Relaxed surfaces of Cu5Sn4 (Imm2)

Miller indices refer to the conventional cell with roughly a = 4.2 Å, b = 10.2 Å, c = 7.3 Å. A slab's termination, or an adsorbate's site, needn't be the most stable one. Unless it was free, the lattice is the bulk crystal's, which may come from another functional.

A (011) slab (20 Cu and 16 Sn atoms), relaxed in r2SCAN with the first 14 atoms held:
36
Lattice="6.6194 0 0 -2.7193 8.0378 0 0 0 26.1807" pbc="T T F"
Sn 4.793 1.621 11.423
Sn 3.433 5.64 11.423
Cu 2.338 3.03 11.539
Cu 0.978 7.049 11.539
Sn 1.262 0.427 11.972
Sn -0.098 4.446 11.972
Cu 4.215 3.665 13.09
Cu 2.855 7.684 13.09
Sn 1.834 2.86 14.212
Sn 0.475 6.879 14.212
Cu 0.984 0.333 14.635
Cu -0.376 4.352 14.635
Sn 5.369 1.816 14.653
Sn 4.009 5.835 14.653
Cu 2.789 0.948 7.46
Sn 0.483 0.183 8.265
Sn -0.849 4.186 8.382
Sn 1.361 7.062 8.408
Sn 2.676 3.246 8.453
Cu 4.931 1.658 8.803
Cu 3.615 5.715 8.833
Cu 1.321 4.927 9.889
Cu 2.717 0.914 9.961
Cu 0.429 2.37 10.085
Cu -0.924 6.425 10.076
Cu 3.778 3.534 15.807
Cu 2.442 7.528 15.808
Cu 1.502 5.015 16.143
Cu 2.952 0.998 16.17
Cu 0.866 2.527 16.634
Cu 5.112 1.69 17.288
Cu 3.543 5.689 17.32
Sn 0.742 0.051 17.511
Sn -0.767 4.389 17.554
Sn 1.297 7.226 18.139
Sn 3.018 3.138 18.31

A (011) slab with H added as an adsorbate (20 Cu, 1 H and 16 Sn atoms), relaxed in r2SCAN with the first 19 atoms held:
37
Lattice="6.6194 0 0 -2.7193 8.0378 0 0 0 26.1807" pbc="T T F"
Sn 3.018 3.138 6.621
Sn 1.297 7.226 6.792
Sn 0.742 0.051 7.42
Sn -0.767 4.389 7.377
Cu 5.112 1.69 7.642
Cu 3.543 5.689 7.611
Cu 0.866 2.527 8.297
Cu 2.952 0.998 8.761
Cu 1.502 5.015 8.788
Cu 3.778 3.534 9.123
Cu 2.442 7.528 9.122
Cu 0.984 0.333 10.295
Sn 5.369 1.816 10.277
Cu -0.376 4.352 10.295
Sn 4.009 5.835 10.277
Sn 1.834 2.86 10.719
Sn 0.475 6.879 10.719
Cu 4.215 3.665 11.84
Cu 2.855 7.684 11.84
Sn 1.241 0.452 12.942
Sn -0.094 4.452 12.964
Cu 2.33 3.03 13.436
Sn 4.749 1.633 13.535
Sn 3.399 5.611 13.463
Cu 1.007 7.063 13.464
Cu -0.944 6.4 14.847
Cu 0.397 2.386 14.888
Cu 2.672 0.9 14.993
Cu 1.304 4.918 15.056
Cu 3.577 5.682 16.069
Cu 4.855 1.653 16.178
Sn 0.427 0.144 16.466
Sn 2.642 3.249 16.529
Sn -0.885 4.179 16.541
Sn 1.316 7.038 16.56
Cu 2.71 0.923 17.511
H 1.327 0.493 18.207

A (011) slab with H added as an adsorbate (20 Cu, 1 H and 16 Sn atoms), relaxed in r2SCAN with the first 19 atoms held:
37
Lattice="6.6194 0 0 -2.7193 8.0378 0 0 0 26.1807" pbc="T T F"
Sn 3.018 3.138 6.621
Sn 1.297 7.226 6.792
Sn 0.742 0.051 7.42
Sn -0.767 4.389 7.377
Cu 5.112 1.69 7.642
Cu 3.543 5.689 7.611
Cu 0.866 2.527 8.297
Cu 2.952 0.998 8.761
Cu 1.502 5.015 8.788
Cu 3.778 3.534 9.123
Cu 2.442 7.528 9.122
Cu 0.984 0.333 10.295
Sn 5.369 1.816 10.277
Cu -0.376 4.352 10.295
Sn 4.009 5.835 10.277
Sn 1.834 2.86 10.719
Sn 0.475 6.879 10.719
Cu 4.215 3.665 11.84
Cu 2.855 7.684 11.84
Sn -0.129 4.423 12.946
Sn 1.224 0.455 12.98
Cu 2.354 3.025 13.427
Cu 1.014 7.065 13.423
Sn 3.421 5.626 13.46
Sn 4.806 1.618 13.61
Cu -0.955 6.43 14.745
Cu 0.433 2.378 14.864
Cu 1.329 4.923 14.949
Cu 2.73 0.916 14.995
Cu 3.583 5.809 16.074
Cu 5.068 1.678 16.302
Sn 2.572 3.281 16.493
Sn -0.857 4.277 16.473
Sn 1.196 6.945 16.538
Sn 0.699 0.188 16.715
Cu 3.042 1.035 17.564
H 4.599 1.485 17.867

A (011) slab with H added as an adsorbate (20 Cu, 1 H and 16 Sn atoms), relaxed in r2SCAN with the first 19 atoms held:
37
Lattice="6.6194 0 0 -2.7193 8.0378 0 0 0 26.1807" pbc="T T F"
Sn 3.018 3.138 6.621
Sn 1.297 7.226 6.792
Sn 0.742 0.051 7.42
Sn -0.767 4.389 7.377
Cu 5.112 1.69 7.642
Cu 3.543 5.689 7.611
Cu 0.866 2.527 8.297
Cu 2.952 0.998 8.761
Cu 1.502 5.015 8.788
Cu 3.778 3.534 9.123
Cu 2.442 7.528 9.122
Cu 0.984 0.333 10.295
Sn 5.369 1.816 10.277
Cu -0.376 4.352 10.295
Sn 4.009 5.835 10.277
Sn 1.834 2.86 10.719
Sn 0.475 6.879 10.719
Cu 4.215 3.665 11.84
Cu 2.855 7.684 11.84
Sn -0.07 4.43 12.925
Sn 1.215 0.425 13.002
Cu 0.988 7.045 13.448
Sn 4.777 1.604 13.497
Cu 2.356 3.042 13.471
Sn 3.395 5.629 13.452
Cu 0.417 2.362 14.902
Cu -0.927 6.386 14.878
Cu 2.705 0.925 14.974
Cu 1.293 4.897 15.064
Cu 4.91 1.626 16.118
Cu 3.583 5.689 16.053
Sn -0.901 4.143 16.505
Sn 1.361 7.07 16.501
Sn 0.48 0.13 16.646
Sn 2.66 3.256 16.56
Cu 2.769 0.929 17.471
H -0.419 4.354 18.161

A (011) slab with CO added as an adsorbate (1 C, 20 Cu, 1 O and 16 Sn atoms), relaxed in r2SCAN with the first 19 atoms held:
38
Lattice="6.6194 0 0 -2.7193 8.0378 0 0 0 26.1807" pbc="T T F"
Sn 3.018 3.138 6.621
Sn 1.297 7.226 6.792
Sn 0.742 0.051 7.42
Sn -0.767 4.389 7.377
Cu 5.112 1.69 7.642
Cu 3.543 5.689 7.611
Cu 0.866 2.527 8.297
Cu 2.952 0.998 8.761
Cu 1.502 5.015 8.788
Cu 3.778 3.534 9.123
Cu 2.442 7.528 9.122
Cu 0.984 0.333 10.295
Sn 5.369 1.816 10.277
Cu -0.376 4.352 10.295
Sn 4.009 5.835 10.277
Sn 1.834 2.86 10.719
Sn 0.475 6.879 10.719
Cu 4.215 3.665 11.84
Cu 2.855 7.684 11.84
Sn 1.238 0.434 13.009
Sn -0.099 4.447 12.95
Cu 2.331 3.019 13.435
Sn 3.383 5.61 13.45
Sn 4.737 1.617 13.52
Cu 0.995 7.065 13.461
Cu 0.395 2.373 14.842
Cu -0.961 6.379 14.802
Cu 2.687 0.895 15.081
Cu 1.294 4.921 15.056
Cu 4.938 1.643 16.138
Cu 3.596 5.686 16.061
Sn 2.693 3.233 16.43
Sn -0.871 4.164 16.523
Sn 1.383 7.086 16.486
Sn 0.487 0.127 16.584
Cu 2.794 0.946 17.607
C 2.863 1.039 19.418
O 2.861 1.082 20.555
